Relaxed point defects in Ti2SiC (P63/mmc)

Each is one defect in a periodic cell, named by the atoms that it adds and removes. Nearby atoms may have rearranged, and its site needn't be the most stable one. Unless it was free, the lattice is the bulk crystal's, which may come from another functional.

Au in place of one Ti atom (AuC24Si24Ti47), relaxed in r2SCAN:
96
Lattice="-9.1367 -5.2751 0 9.1367 -5.2751 0 0 0 12.805" pbc="T T T"
C -4.574 -7.906 0.014
C 4.574 -7.906 0.014
C -6.094 -5.274 0.009
C -3.054 -5.273 0.014
C 0 -5.278 0.009
C 3.054 -5.273 0.014
C 6.094 -5.274 0.009
C -1.52 -2.646 0.014
C 1.52 -2.646 0.014
Ti -1.515 -9.666 1.146
Ti 1.515 -9.666 1.146
Ti 0 -7.043 1.146
Ti -3.045 -7.034 1.175
Ti 3.045 -7.034 1.175
Ti -4.575 -4.393 1.185
Ti -1.522 -4.403 1.185
Ti 1.522 -4.403 1.185
Ti 4.575 -4.393 1.185
Ti -3.039 -1.754 1.185
Ti 0 -1.758 1.175
Ti 3.039 -1.754 1.185
Si -3.004 -8.795 3.199
Si 0 -8.792 3.197
Si 3.004 -8.795 3.199
Si -1.5 -6.188 3.199
Si 1.5 -6.188 3.199
Si -7.632 -6.117 3.199
Si -4.591 -6.141 3.193
Si 4.591 -6.141 3.193
Si 7.632 -6.117 3.199
Si -3.046 -3.517 3.195
Si 0 -3.543 3.193
Si 3.046 -3.517 3.195
Ti -3.071 -7.019 5.193
Ti 3.071 -7.019 5.193
Ti -4.582 -4.386 5.208
Ti -1.524 -4.413 5.208
Ti 1.524 -4.413 5.208
Ti 4.582 -4.386 5.208
Ti -3.03 -1.751 5.208
Ti 0 -1.788 5.193
Ti 3.03 -1.751 5.208
Ti -1.491 -9.652 5.263
Ti 1.491 -9.652 5.263
Ti 0 -7.071 5.263
C -4.576 -7.907 6.381
C -1.583 -7.878 6.364
C 1.583 -7.878 6.364
C 4.576 -7.907 6.381
C -6.111 -5.264 6.394
C -3.055 -5.272 6.381
C 0 -5.298 6.394
C 3.055 -5.272 6.381
C 6.111 -5.264 6.394
C -1.521 -2.647 6.381
C 1.521 -2.647 6.381
C 0 -0.069 6.364
Ti -3.038 -8.776 7.552
Ti 3.038 -8.776 7.552
Ti -1.533 -6.169 7.552
Ti 1.533 -6.169 7.552
Ti -4.582 -6.146 7.553
Ti 4.582 -6.146 7.553
Ti -3.046 -3.517 7.557
Ti 0 -3.533 7.553
Ti 3.046 -3.517 7.557
Ti -1.505 -0.881 7.552
Ti 1.505 -0.881 7.552
Au 0 -8.792 8.187
Si -3.091 -7.007 9.606
Si 3.091 -7.007 9.606
Si 0 -6.71 9.627
Si -7.333 -4.558 9.627
Si 7.333 -4.558 9.627
Si -4.526 -4.395 9.601
Si -1.545 -4.36 9.601
Si 1.545 -4.36 9.601
Si 4.526 -4.395 9.601
Si -3.066 -1.796 9.601
Si 0 -1.811 9.606
Si 3.066 -1.796 9.601
Ti 0 -8.792 11.588
Ti -4.581 -6.147 11.636
Ti -1.541 -6.138 11.637
Ti 1.541 -6.138 11.637
Ti 4.581 -6.147 11.636
Ti -6.068 -3.509 11.637
Ti -3.046 -3.517 11.647
Ti 0 -3.531 11.636
Ti 3.046 -3.517 11.647
Ti 6.068 -3.509 11.637
Ti -1.527 -0.903 11.637
Ti 1.527 -0.903 11.637
C 0 -10.545 12.774
C -1.519 -7.915 12.774
C 1.519 -7.915 12.774

Au in place of one Si atom (AuC24Si23Ti48), relaxed in r2SCAN:
96
Lattice="-9.1367 -5.2751 0 9.1367 -5.2751 0 0 0 12.805" pbc="T T T"
C -3.045 -5.275 0.012
C 3.045 -5.275 0.012
C -4.569 -2.638 0.012
C -1.523 -2.637 0.012
C 1.523 -2.637 0.012
C 4.569 -2.638 0.012
Ti 0 -7.033 1.08
Ti -7.614 -4.396 1.08
Ti 7.614 -4.396 1.08
Ti -6.093 -7.03 1.181
Ti -3.037 -7.038 1.169
Ti 3.037 -7.038 1.169
Ti 6.093 -7.03 1.181
Ti -4.572 -4.396 1.181
Ti -1.521 -4.399 1.181
Ti 1.521 -4.399 1.181
Ti 4.572 -4.396 1.181
Ti 0 -1.749 1.169
Si -2.942 -8.84 3.201
Au 0 -8.792 3.201
Si 2.942 -8.84 3.201
Si -4.566 -6.155 3.201
Si -1.429 -6.22 3.201
Si 1.429 -6.22 3.201
Si 4.566 -6.155 3.201
Si -7.624 -6.04 3.201
Si 7.624 -6.04 3.201
Si -3.046 -3.517 3.201
Si 0 -3.514 3.201
Si 3.046 -3.517 3.201
Ti -6.093 -7.03 5.222
Ti -3.037 -7.038 5.233
Ti 3.037 -7.038 5.233
Ti 6.093 -7.03 5.222
Ti -4.572 -4.396 5.222
Ti -1.521 -4.399 5.222
Ti 1.521 -4.399 5.222
Ti 4.572 -4.396 5.222
Ti 0 -1.749 5.233
Ti 0 -7.033 5.322
Ti -7.614 -4.396 5.322
Ti 7.614 -4.396 5.322
C -1.533 -7.907 6.449
C 1.533 -7.907 6.449
C -6.087 -5.278 6.416
C -3.045 -5.275 6.39
C 0 -5.27 6.416
C 3.045 -5.275 6.39
C 6.087 -5.278 6.416
C -4.569 -2.638 6.39
C -1.523 -2.637 6.39
C 1.523 -2.637 6.39
C 4.569 -2.638 6.39
C 0 -0.012 6.449
Ti 0 -8.792 7.625
Ti -4.566 -6.156 7.567
Ti 4.566 -6.156 7.567
Ti -1.537 -6.137 7.598
Ti 1.537 -6.137 7.598
Ti -6.069 -3.513 7.598
Ti -3.046 -3.517 7.557
Ti 0 -3.514 7.567
Ti 3.046 -3.517 7.557
Ti 6.069 -3.513 7.598
Ti -1.531 -0.9 7.598
Ti 1.531 -0.9 7.598
Si -3.075 -7.016 9.604
Si 0 -6.995 9.604
Si 3.075 -7.016 9.604
Si -7.581 -4.415 9.604
Si -4.528 -4.411 9.604
Si -1.53 -4.354 9.604
Si 1.53 -4.354 9.604
Si 4.528 -4.411 9.604
Si 7.581 -4.415 9.604
Si -3.079 -1.786 9.604
Si 0 -1.793 9.604
Si 3.079 -1.786 9.604
Ti 0 -8.792 11.583
Ti -4.566 -6.156 11.641
Ti 4.566 -6.156 11.641
Ti -1.537 -6.137 11.61
Ti 1.537 -6.137 11.61
Ti -6.069 -3.513 11.61
Ti 0 -3.514 11.641
Ti 6.069 -3.513 11.61
Ti -1.531 -0.9 11.61
Ti 1.531 -0.9 11.61
Ti -3.046 -3.517 11.65
Ti 3.046 -3.517 11.65
C -1.533 -7.907 12.759
C 1.533 -7.907 12.759
C -6.087 -5.278 12.791
C 0 -5.27 12.791
C 6.087 -5.278 12.791
C 0 -0.012 12.759

Au in place of one C atom (AuC23Si24Ti48), relaxed in r2SCAN:
96
Lattice="-9.1367 -5.2751 0 9.1367 -5.2751 0 0 0 12.805" pbc="T T T"
C -1.542 -7.899 0
C 1.548 -7.899 -0.001
C -6.067 -5.26 -0.001
C 6.072 -5.26 -0.001
C -1.519 -2.662 -0.001
C 1.525 -2.661 0
Au -9.133 -5.273 0.454
Ti -6.103 -7.023 1.149
Ti -3.092 -6.982 1.144
Ti 0.003 -7.049 1.149
Ti 3.098 -6.982 1.144
Ti -1.538 -4.462 1.144
Ti 1.544 -4.462 1.144
Ti -4.498 -4.376 1.144
Ti 4.503 -4.376 1.144
Ti -3.028 -1.748 1.147
Ti -1.877 -9.464 1.412
Ti -7.253 -4.188 1.411
Ti 0.002 -2.169 1.412
Si 0.002 -8.73 3.213
Si -3.429 -8.567 3.24
Si -7.559 -6.183 3.213
Si -1.519 -6.209 3.196
Si 1.524 -6.207 3.196
Si -4.613 -6.127 3.196
Si 4.62 -6.126 3.196
Si 0.003 -3.962 3.24
Si -2.995 -3.486 3.196
Si 3 -3.486 3.196
Si -5.703 -3.293 3.24
Si -1.574 -0.909 3.212
Ti -1.546 -9.655 5.161
Ti -6.078 -7.039 5.247
Ti 0.002 -7.019 5.247
Ti -7.586 -4.38 5.161
Ti -3.054 -1.763 5.248
Ti 0.002 -1.787 5.161
Ti -3.057 -7.011 5.257
Ti 3.061 -7.011 5.257
Ti -4.541 -4.393 5.257
Ti -1.532 -4.417 5.257
Ti 1.536 -4.417 5.257
Ti 4.546 -4.393 5.257
C -9.135 -5.274 6.325
C -4.571 -7.909 6.427
C -1.523 -7.914 6.388
C 1.527 -7.914 6.389
C -6.09 -5.271 6.389
C -3.043 -5.274 6.433
C 0.002 -5.279 6.427
C 3.048 -5.274 6.433
C 6.095 -5.271 6.388
C -4.562 -2.634 6.426
C -1.517 -2.637 6.388
C 1.522 -2.637 6.388
Ti 0.002 -8.798 7.548
Ti -7.618 -6.149 7.548
Ti -1.514 -0.874 7.548
Ti -3.03 -8.799 7.564
Ti -1.524 -6.157 7.589
Ti 1.528 -6.157 7.589
Ti -4.568 -6.149 7.589
Ti 4.572 -6.149 7.589
Ti -6.103 -3.523 7.564
Ti -3.039 -3.516 7.589
Ti 0.002 -3.5 7.563
Ti 3.043 -3.516 7.589
Si -1.449 -9.71 9.584
Si -6.001 -7.083 9.573
Si -3.079 -7.087 9.597
Si 3.085 -7.087 9.597
Si 0.003 -6.931 9.573
Si -7.683 -4.436 9.584
Si -1.454 -4.398 9.597
Si 1.46 -4.398 9.597
Si -4.595 -4.335 9.597
Si 4.601 -4.336 9.597
Si -3.131 -1.808 9.573
Si 0.003 -1.675 9.584
Ti 0.003 -8.632 11.519
Ti -7.474 -6.232 11.519
Ti -1.656 -0.956 11.518
Ti -3.039 -8.792 11.632
Ti -4.554 -6.147 11.606
Ti -1.531 -6.145 11.606
Ti 1.537 -6.145 11.606
Ti 4.56 -6.147 11.606
Ti -6.092 -3.517 11.632
Ti -3.043 -3.528 11.606
Ti 0.003 -3.511 11.632
Ti 3.049 -3.528 11.606
C -4.586 -7.899 12.774
C -3.043 -5.273 12.751
C 0.003 -5.297 12.774
C 3.049 -5.274 12.751
C -4.544 -2.624 12.774
